Relaxed surfaces of NbGeAs (P4/nmm)

Miller indices refer to the conventional cell with roughly a = 3.6 Å, c = 7.9 Å. A slab's termination, or an adsorbate's site, needn't be the most stable one. Unless it was free, the lattice is the bulk crystal's, which may come from another functional.

A (111) slab (10 As, 10 Ge and 10 Nb atoms), relaxed in PBEsol:
30
Lattice="5.0239 0 0 2.5119 8.2966 0 0 0 25.5013" pbc="T T F"
Nb 5.024 1.571 7.716
As 2.512 2.372 7.673
Ge 3.785 7.534 7.738
Ge 6.263 7.534 7.738
As 5.024 4.319 8.201
Nb 2.512 5.089 8.618
Nb 2.512 0.805 9.851
As 5.024 1.775 10.187
Ge 3.764 6.773 10.264
Ge 6.284 6.773 10.264
As 2.512 3.419 10.633
Nb 5.024 4.4 10.934
Nb 5.024 0.047 12.196
As 2.512 1.043 12.48
Ge 3.771 6.015 12.751
Ge 6.277 6.015 12.751
As 5.024 2.69 13.022
Nb 2.512 3.686 13.305
Nb 5.024 7.63 14.568
As 5.024 0.314 14.869
Ge 3.764 5.257 15.237
Ge 6.284 5.257 15.237
As 2.512 1.958 15.315
Nb 5.024 2.928 15.65
Nb 2.512 6.941 16.883
As 5.024 7.71 17.3
As 5.024 1.361 17.828
Nb 2.512 2.162 17.785
Ge 3.785 4.495 17.763
Ge 6.263 4.495 17.763

A (001) slab (4 As, 4 Ge and 4 Nb atoms), relaxed in PBEsol:
12
Lattice="3.5524 0 0 0 3.5524 0 0 0 28.8638" pbc="T T F"
As 2.664 2.664 7.438
Nb 0.888 0.888 8.437
Ge 2.664 0.888 10.479
Ge 0.888 2.664 10.479
Nb 2.664 2.664 12.547
As 0.888 0.888 13.593
As 2.664 2.664 15.271
Nb 0.888 0.888 16.316
Ge 2.664 0.888 18.385
Ge 0.888 2.664 18.385
Nb 2.664 2.664 20.427
As 0.888 0.888 21.426

A (101) slab (10 As, 10 Ge and 10 Nb atoms), relaxed in PBEsol:
30
Lattice="3.5524 0 0 0 8.6685 0 0 0 30.0711" pbc="T T F"
Ge 2.664 6.806 7.504
As 2.664 1.704 7.596
Nb 2.664 4.13 8.644
Nb 0.888 0.019 8.688
Ge 0.888 6.086 9.197
As 0.888 2.534 9.735
As 2.664 0.24 10.667
Ge 2.664 5.415 10.935
Nb 2.664 2.765 11.794
Nb 0.888 7.26 11.854
Ge 0.888 4.662 12.574
As 0.888 1.102 12.964
As 2.664 7.488 13.881
Ge 2.664 3.944 14.223
Nb 2.664 1.324 15.007
Nb 0.888 5.822 15.064
Ge 0.888 3.203 15.848
As 0.888 8.327 16.19
As 2.664 6.044 17.107
Ge 2.664 2.484 17.497
Nb 2.664 8.555 18.217
Nb 0.888 4.381 18.277
Ge 0.888 1.731 19.136
As 0.888 6.906 19.404
As 2.664 4.612 20.336
Ge 2.664 1.06 20.874
Nb 0.888 3.016 21.427
Nb 2.664 7.127 21.383
As 0.888 5.442 22.475
Ge 0.888 0.341 22.567

A (113) slab (12 As, 12 Ge and 12 Nb atoms), relaxed in PBEsol:
36
Lattice="5.0239 0 0 2.5119 10.923 0 0 0 26.3149" pbc="T T F"
As 5.024 3.045 7.579
Nb 2.512 3.22 8.255
Ge 3.795 5.837 8.418
Ge 6.253 5.837 8.418
As 2.512 0.892 9.286
Nb 2.512 7.911 9.385
As 5.024 8.704 9.65
Nb 5.024 1.656 9.911
Ge 1.265 4.067 10.415
Ge 3.759 4.067 10.415
As 2.512 10.112 10.933
Nb 5.024 6.316 11.003
As 2.512 7.039 11.722
Nb 5.024 10.803 11.724
Ge 1.254 2.27 12.244
Ge 3.77 2.27 12.244
Nb 2.512 4.596 12.818
As 5.024 8.348 12.784
As 5.024 5.358 13.531
Nb 2.512 9.11 13.497
Ge 1.258 0.513 14.071
Ge 3.766 0.513 14.071
Nb 5.024 2.903 14.591
As 2.512 6.667 14.592
Nb 5.024 7.39 15.312
As 2.512 3.594 15.381
Ge 3.759 9.639 15.9
Ge 6.289 9.639 15.9
Nb 2.512 1.127 16.404
As 5.024 5.002 16.665
Nb 2.512 5.795 16.93
As 5.024 1.891 17.029
Ge 3.795 7.869 17.897
Ge 6.253 7.869 17.897
Nb 2.512 10.486 18.06
As 5.024 10.661 18.736

A (106) slab (18 As, 18 Ge and 18 Nb atoms), relaxed in PBEsol:
54
Lattice="3.5524 0 0 0 22.734 0 0 0 28.6022" pbc="T T F"
As 0.888 0.792 7.578
Nb 2.664 2.603 7.869
As 0.888 20.18 8.743
Ge 2.664 5.291 8.829
Nb 2.664 22.159 9.07
Ge 0.888 3.634 9.583
As 0.888 16.931 9.959
Ge 2.664 1.909 10.332
Nb 2.664 18.901 10.322
Ge 0.888 0.222 10.952
Nb 0.888 5.863 10.983
As 0.888 13.659 11.134
As 2.664 7.813 11.256
Nb 2.664 15.633 11.518
Ge 2.664 21.291 11.606
Nb 0.888 2.59 12.247
As 0.888 10.323 12.224
Ge 0.888 19.63 12.241
As 2.664 4.604 12.538
Nb 2.664 12.306 12.653
Ge 2.664 17.986 12.872
As 0.888 6.949 13.446
Ge 0.888 16.321 13.442
Nb 0.888 22.031 13.517
As 2.664 1.305 13.839
Nb 2.664 8.966 13.783
Ge 2.664 14.663 14.037
Ge 0.888 12.991 14.565
As 0.888 3.615 14.763
Nb 0.888 18.688 14.82
Nb 2.664 5.623 15.085
Ge 2.664 11.333 15.16
As 2.664 20.705 15.156
Ge 0.888 9.668 15.73
Nb 0.888 15.348 15.949
As 0.888 0.316 16.065
Nb 2.664 2.33 16.355
Ge 2.664 8.024 16.361
As 2.664 17.331 16.378
Ge 0.888 6.363 16.996
Nb 0.888 12.021 17.084
As 0.888 19.841 17.346
As 2.664 13.995 17.468
Nb 2.664 21.791 17.619
Ge 2.664 4.698 17.651
Ge 0.888 3.011 18.27
Nb 0.888 8.753 18.28
As 2.664 10.723 18.643
Ge 2.664 1.286 19.019
Nb 0.888 5.495 19.532
Ge 0.888 22.363 19.774
As 2.664 7.474 19.859
Nb 0.888 2.317 20.733
As 2.664 4.128 21.025

A (313) slab (20 As, 20 Ge and 20 Nb atoms), relaxed in PBEsol:
60
Lattice="8.6685 0 0 -1.4558 11.139 0 0 0 25.7928" pbc="T T F"
As 0.264 9.712 7.596
Ge 5.364 9.708 7.581
Nb 0.042 0.44 8.307
Ge 6.108 0.817 8.548
Ge 5.337 6.326 8.54
As 0.271 6.329 8.617
Nb 2.689 9.978 8.602
As 2.628 0.872 9.178
Nb 7.269 8.317 9.184
As 0.127 2.866 9.368
Ge 5.357 3 9.505
Nb 2.686 6.664 9.622
Ge 4.668 8.493 9.697
Nb 7.215 4.926 10.113
As 1.091 8.655 10.198
Nb 2.679 3.135 10.563
As -1.183 10.589 10.606
Ge 4.602 5.119 10.688
Ge 3.985 10.715 10.777
Nb 7.266 1.516 11.14
As 1.084 5.251 11.129
As 7.471 7.206 11.562
Nb 1.324 10.921 11.634
Ge 4.663 1.757 11.781
Ge 3.953 7.31 11.856
As 1.1 1.819 12.219
Nb 5.827 9.253 12.19
As 7.46 3.828 12.505
Nb 1.334 7.541 12.64
Ge 3.909 3.908 12.861
Ge 3.237 9.488 12.932
Nb 5.812 5.855 13.153
As -0.314 9.568 13.288
As 7.502 0.439 13.574
Nb 1.319 4.143 13.603
Ge 3.194 6.086 13.937
Ge 3.939 0.5 14.012
Nb 5.823 2.475 14.159
As -0.325 6.19 14.231
Nb 1.336 0.741 14.652
As 6.063 8.145 14.664
Ge 3.161 2.682 15.016
Ge 2.545 8.277 15.105
As -0.339 2.807 15.187
Nb 4.467 10.261 15.23
As 6.056 4.741 15.594
Nb -0.069 8.47 15.679
Ge 2.478 4.903 16.095
Nb 4.46 6.732 16.17
Ge 1.789 10.397 16.287
As 7.02 10.53 16.425
As 5.974 1.385 16.615
Nb -0.123 5.079 16.608
Ge 2.494 1.441 17.245
Nb 4.457 3.418 17.191
As 6.875 7.068 17.176
Ge 1.809 7.07 17.253
Nb -0.108 1.817 17.485
Ge 1.783 3.688 18.212
As 6.882 3.684 18.197

A (225) slab (22 As, 22 Ge and 22 Nb atoms), relaxed in PBEsol:
66
Lattice="5.0239 0 0 2.5119 20.195 0 0 0 26.4896" pbc="T T F"
As 5.024 3.451 7.548
Ge 1.229 6.292 8.134
Ge 3.795 6.292 8.134
Nb 2.512 3.673 8.21
As 5.024 12.493 8.502
Nb 2.512 8.444 8.887
As 5.024 9.298 9.137
Nb 2.512 12.991 9.129
Ge 3.791 15.552 9.097
Ge 6.257 15.552 9.097
As 2.512 1.447 9.438
Nb 2.512 17.736 9.861
Nb 5.024 2.264 9.992
As 5.024 18.562 10.074
Ge 1.265 4.713 10.283
Ge 3.759 4.713 10.283
As 2.512 10.711 10.309
Nb 5.024 7.007 10.669
Nb 5.024 11.517 10.977
Ge 3.763 13.982 11.23
Ge 6.285 13.982 11.23
As 2.512 20.079 11.217
As 2.512 7.796 11.311
Nb 5.024 16.299 11.616
Nb 2.512 0.65 11.949
Ge 1.255 3.083 12.26
Ge 3.769 3.083 12.26
As 5.024 9.181 12.273
As 2.512 17.089 12.269
Nb 2.512 5.456 12.632
Nb 2.512 10.004 12.929
Ge 3.773 12.384 13.245
Ge 6.275 12.384 13.245
As 5.024 18.486 13.215
As 5.024 6.281 13.274
Nb 2.512 14.764 13.561
Nb 2.512 19.312 13.858
Ge 1.257 1.489 14.23
Ge 3.767 1.489 14.23
As 2.512 7.679 14.221
As 5.024 15.587 14.216
Nb 5.024 3.922 14.54
Nb 5.024 8.469 14.873
As 2.512 16.972 15.179
As 2.512 4.689 15.273
Ge 3.763 10.786 15.26
Ge 6.285 10.786 15.26
Nb 5.024 13.251 15.513
Nb 5.024 17.76 15.821
As 2.512 14.057 16.181
Ge 3.759 20.054 16.207
Ge 6.288 20.054 16.207
As 5.024 6.206 16.416
Nb 2.512 2.308 16.497
Nb 2.512 7.032 16.629
As 5.024 3.126 17.052
Ge 1.233 9.216 17.393
Ge 3.791 9.216 17.393
Nb 2.512 11.777 17.361
As 5.024 15.47 17.352
Nb 2.512 16.324 17.602
As 5.024 12.275 17.988
Nb 5.024 0.9 18.28
Ge 3.795 18.476 18.356
Ge 6.253 18.476 18.356
As 2.512 1.122 18.941

A (112) slab (10 As, 10 Ge and 10 Nb atoms), relaxed in PBEsol:
30
Lattice="5.0239 0 0 0 9.3682 0 0 0 24.4529" pbc="T T F"
As 0 3.608 7.498
Ge 1.234 6.699 7.778
Ge 3.79 6.699 7.778
Nb 2.512 4.154 8.079
Nb 2.512 8.951 8.291
As 0 0.47 8.459
As 2.512 2 9.47
Nb 0 2.881 10.055
Ge 1.26 5.366 10.062
Ge 3.764 5.366 10.062
Nb 0 7.716 10.212
As 2.512 8.573 10.771
As 0 0.685 11.578
Nb 2.512 1.572 12.15
Ge 1.252 3.98 12.226
Ge 3.772 3.98 12.226
Nb 2.512 6.387 12.303
As 0 7.275 12.875
As 2.512 8.755 13.682
Nb 0 0.244 14.241
Ge 1.26 2.593 14.391
Ge 3.764 2.593 14.391
Nb 0 5.079 14.398
As 2.512 5.96 14.982
As 0 7.489 15.993
Nb 2.512 8.377 16.162
Nb 2.512 3.806 16.374
Ge 1.234 1.261 16.675
Ge 3.79 1.261 16.675
As 0 4.352 16.955

A (212) slab (14 As, 14 Ge and 14 Nb atoms), relaxed in PBEsol:
42
Lattice="7.9435 0 0 1.5887 8.5217 0 0 0 25.0071" pbc="T T F"
Ge 7.48 1.999 7.575
As 8.411 6.989 7.553
Nb 2.682 8.277 8.02
Ge 1.992 2.234 8.214
Nb 8.389 4.547 8.522
As 2.787 5.644 8.843
As 5.16 7.709 8.776
Ge 4.381 2.548 8.91
Nb 5.962 0.34 9.288
Ge 6.721 2.867 9.84
Nb 5.142 5.126 9.946
As 7.543 6.308 10.263
As 1.984 8.183 10.428
Ge 1.2 3.073 10.582
Nb 2.788 0.909 10.712
Ge 3.584 3.406 11.328
Nb 1.973 5.631 11.404
As 4.355 6.888 11.747
As 5.168 0.254 11.788
Ge 5.947 3.724 12.137
Nb 7.541 1.496 12.165
Nb 6.757 6.205 12.843
Ge 8.351 3.976 12.87
As 9.13 7.447 13.22
As 2 0.813 13.26
Nb 4.381 2.07 13.603
Ge 2.771 4.295 13.679
Nb 3.567 6.792 14.295
Ge 5.155 4.628 14.425
As 5.959 8.039 14.579
As 6.756 1.393 14.744
Nb 1.213 2.574 15.062
Ge 7.577 4.833 15.167
Nb 8.336 7.36 15.719
Ge 1.974 5.153 16.097
As 3.568 2.056 16.164
As 2.783 8.513 16.232
Nb 5.909 3.154 16.485
Ge 4.362 5.467 16.793
Nb 5.261 7.946 16.987
Ge 6.818 5.702 17.432
As 5.887 0.712 17.454

A (304) slab (22 As, 22 Ge and 22 Nb atoms), relaxed in PBEsol:
66
Lattice="3.5524 0 0 0 27.6518 0 0 0 26.4621" pbc="T T F"
Ge 2.664 27.306 7.16
As 2.664 3.174 7.672
Nb 2.664 24.586 7.975
Ge 2.664 8.14 8.237
Nb 0.888 1.393 8.554
As 2.664 11.659 8.681
As 0.888 22.915 8.769
Ge 0.888 26.421 8.752
Nb 2.664 5.406 9.058
Ge 2.664 16.666 9.139
As 2.664 20.173 9.534
Nb 0.888 9.889 9.604
Ge 0.888 7.265 9.86
As 0.888 3.707 9.961
Nb 2.664 13.935 9.992
Ge 2.664 25.46 10.375
Nb 0.888 18.45 10.48
As 2.664 1.308 10.555
Ge 0.888 15.814 10.774
Nb 2.664 22.651 10.781
As 0.888 12.249 10.935
Ge 2.664 6.392 11.508
Nb 0.888 27.155 11.504
As 2.664 9.871 11.609
As 0.888 20.848 11.75
Ge 0.888 24.437 11.859
Nb 2.664 3.665 12.025
Ge 2.664 14.939 12.443
As 2.664 18.459 12.478
Nb 0.888 8.117 12.617
As 0.888 1.853 12.922
Nb 2.664 12.252 12.991
Ge 0.888 5.453 13.058
Ge 2.664 23.506 13.404
Nb 0.888 16.707 13.471
As 2.664 27.106 13.54
Nb 2.664 20.841 13.845
As 0.888 10.5 13.984
Ge 0.888 14.019 14.019
Nb 0.888 25.294 14.437
Ge 2.664 4.521 14.603
As 2.664 8.111 14.712
As 0.888 19.088 14.853
Nb 2.664 1.804 14.958
Ge 0.888 22.567 14.954
As 2.664 16.709 15.527
Nb 0.888 6.307 15.681
Ge 2.664 13.145 15.688
As 0.888 -0.001 15.907
Nb 2.664 10.508 15.982
Ge 0.888 3.498 16.087
Nb 0.888 15.024 16.47
As 2.664 25.252 16.501
Ge 2.664 21.694 16.602
As 0.888 8.786 16.928
Nb 2.664 19.07 16.858
Ge 0.888 12.293 17.323
Nb 0.888 23.552 17.404
Ge 2.664 2.538 17.71
As 2.664 6.044 17.693
As 0.888 17.299 17.781
Nb 2.664 27.565 17.908
Ge 0.888 20.818 18.226
Nb 0.888 4.373 18.487
As 0.888 25.785 18.79
Ge 0.888 1.653 19.302

A (302) slab (18 As, 18 Ge and 18 Nb atoms), relaxed in PBEsol:
54
Lattice="3.5524 0 0 0 24.7626 0 0 0 26.0529" pbc="T T F"
As 2.664 2.164 7.641
Ge 2.664 23.354 8.016
Nb 2.664 4.679 8.413
Ge 0.888 6.719 8.573
As 2.664 18.399 8.698
Nb 0.888 0.63 8.912
Ge 2.664 14.824 9.075
Nb 2.664 20.901 9.477
As 0.888 3.245 9.645
As 2.664 9.823 9.779
Ge 0.888 22.901 9.803
Nb 0.888 16.864 9.987
Ge 2.664 6.345 10.378
Nb 2.664 12.352 10.54
As 0.888 19.47 10.767
As 2.664 1.132 10.853
Ge 0.888 14.356 10.856
Nb 0.888 8.298 11.068
Nb 2.664 3.793 11.626
Ge 2.664 22.458 11.627
As 0.888 10.918 11.825
As 2.664 17.341 11.925
Ge 0.888 5.781 12.145
Nb 0.888 24.419 12.22
Ge 2.664 13.904 12.684
Nb 2.664 19.972 12.763
As 0.888 2.3 13.007
As 2.664 8.773 13.046
Nb 0.888 15.863 13.29
Ge 0.888 21.931 13.369
Nb 2.664 11.416 13.833
Ge 2.664 5.291 13.908
As 0.888 18.494 14.128
As 2.664 0.154 14.228
Nb 0.888 7.279 14.427
Ge 0.888 13.377 14.426
Nb 2.664 2.774 14.985
As 0.888 9.94 15.2
Ge 2.664 21.479 15.197
As 2.664 16.365 15.286
Nb 0.888 23.483 15.513
Ge 0.888 4.728 15.675
Nb 2.664 18.971 16.066
As 0.888 1.25 16.273
Ge 2.664 12.934 16.25
As 2.664 7.828 16.408
Nb 0.888 14.934 16.576
Ge 0.888 21.011 16.977
Nb 2.664 10.442 17.141
As 0.888 17.436 17.355
Ge 2.664 4.354 17.48
Nb 0.888 6.393 17.64
Ge 0.888 12.481 18.037
As 0.888 8.908 18.411
